Relaxed crystal structures

AgGaP2Se6 (P-31c), relaxed in r2SCAN+rVV10:
{"group": "P-31c", "cell": {"a": 6.372, "c": 13.404}, "sites": [["Ag", "2c", "1/3", "2/3", 0.25], ["Ga", "2a", 0, 0, 0.25], ["P", "4f", "1/3", "2/3", 0.6665], ["Se", "12i", 0.0171, 0.32, 0.6222]]}

AgRhP2Se6 (P-31c), relaxed in r2SCAN+rVV10:
{"group": "P-31c", "cell": {"a": 6.289, "c": 13.493}, "sites": [["Ag", "2c", "1/3", "2/3", 0.25], ["Rh", "2a", 0, 0, 0.25], ["P", "4f", "1/3", "2/3", 0.6685], ["Se", "12i", 0.0113, 0.3103, 0.6271]]}

AgCoP2Se6 (P-31c), relaxed in r2SCAN+rVV10:
{"group": "P-31c", "cell": {"a": 6.242, "c": 13.418}, "sites": [["Ag", "2c", "1/3", "2/3", 0.25], ["Co", "2a", 0, 0, 0.25], ["P", "4f", "1/3", "2/3", 0.6687], ["Se", "12i", 0.0129, 0.3005, 0.6295]]}

AgTaSi2Se6 (P-31c), relaxed in r2SCAN+rVV10:
{"group": "P-31c", "cell": {"a": 6.517, "c": 13.003}, "sites": [["Ag", "2c", "1/3", "2/3", 0.25], ["Ta", "2a", 0, 0, 0.25], ["Si", "4f", "1/3", "2/3", 0.6636], ["Se", "12i", 0.0159, 0.3123, 0.6196]]}

AgIrP2Se6 (P-31c), relaxed in r2SCAN+rVV10:
{"group": "P-31c", "cell": {"a": 6.296, "c": 13.486}, "sites": [["Ag", "2c", "1/3", "2/3", 0.25], ["Ir", "2a", 0, 0, 0.25], ["P", "4f", "1/3", "2/3", 0.6686], ["Se", "12i", 0.0096, 0.309, 0.6276]]}

AgCrP2Se6 (P-31c), relaxed in r2SCAN+rVV10:
{"group": "P-31c", "cell": {"a": 6.326, "c": 13.475}, "sites": [["Ag", "2c", "1/3", "2/3", 0.25], ["Cr", "2a", 0, 0, 0.25], ["P", "4f", "1/3", "2/3", 0.6682], ["Se", "12i", 0.0169, 0.3143, 0.6245]]}

AgCoP2Se6 (P2/c), relaxed in r2SCAN+rVV10:
{"group": "P2/c", "cell": {"a": 6.849, "b": 10.997, "c": 6.095, "beta": 104.06}, "sites": [["Ag", "2e", 0, 0.559, 0.25], ["Co", "2e", 0, 0.9219, 0.25], ["P", "4g", 0.1665, 0.2412, 0.2892], ["Se", "4g", 0.2307, 0.2286, 0.9539], ["Se", "4g", 0.217, 0.0637, 0.492], ["Se", "4g", 0.2911, 0.399, 0.4753]]}

AgAlP2Se6 (P2/c), relaxed in r2SCAN+rVV10:
{"group": "P2/c", "cell": {"a": 7.074, "b": 11.104, "c": 6.265, "beta": 106.11}, "sites": [["Ag", "2e", 0, 0.557, 0.25], ["Al", "2e", 0, 0.9131, 0.25], ["P", "4g", 0.1649, 0.2474, 0.2971], ["Se", "4g", 0.2406, 0.238, 0.9803], ["Se", "4g", 0.2323, 0.0734, 0.492], ["Se", "4g", 0.2832, 0.4017, 0.4906]]}

AgCoP2Se6 (C2/c), relaxed in r2SCAN+rVV10:
{"group": "C2/c", "cell": {"a": 7.872, "b": 22.267, "c": 6.098, "beta": 119.94}, "sites": [["Ag", "4e", 0, 0.27, 0.25], ["Co", "4e", 0, 0.9602, 0.25], ["P", "8f", 0.8387, 0.1173, 0.1384], ["Se", "8f", 0.775, 0.115, 0.7473], ["Se", "8f", 0.7886, 0.0304, 0.2976], ["Se", "8f", 0.718, 0.1939, 0.2293]]}

AgRhP2Se6 (P2/c), relaxed in r2SCAN+rVV10:
{"group": "P2/c", "cell": {"a": 6.925, "b": 11.058, "c": 6.216, "beta": 104.93}, "sites": [["Ag", "2e", 0, 0.5575, 0.25], ["Rh", "2e", 0, 0.9181, 0.25], ["P", "4g", 0.1659, 0.2431, 0.2923], ["Se", "4g", 0.2359, 0.2362, 0.9669], ["Se", "4g", 0.2254, 0.0675, 0.4941], ["Se", "4g", 0.286, 0.3989, 0.483]]}

AgRhP2Se6 (C2/c), relaxed in r2SCAN+rVV10:
{"group": "C2/c", "cell": {"a": 7.959, "b": 22.338, "c": 6.219, "beta": 120.98}, "sites": [["Ag", "4e", 0, 0.2699, 0.25], ["Rh", "4e", 0, 0.9583, 0.25], ["P", "8f", 0.8381, 0.1184, 0.1367], ["Se", "8f", 0.7686, 0.1188, 0.7485], ["Se", "8f", 0.7792, 0.0322, 0.2848], ["Se", "8f", 0.7206, 0.1943, 0.2302]]}
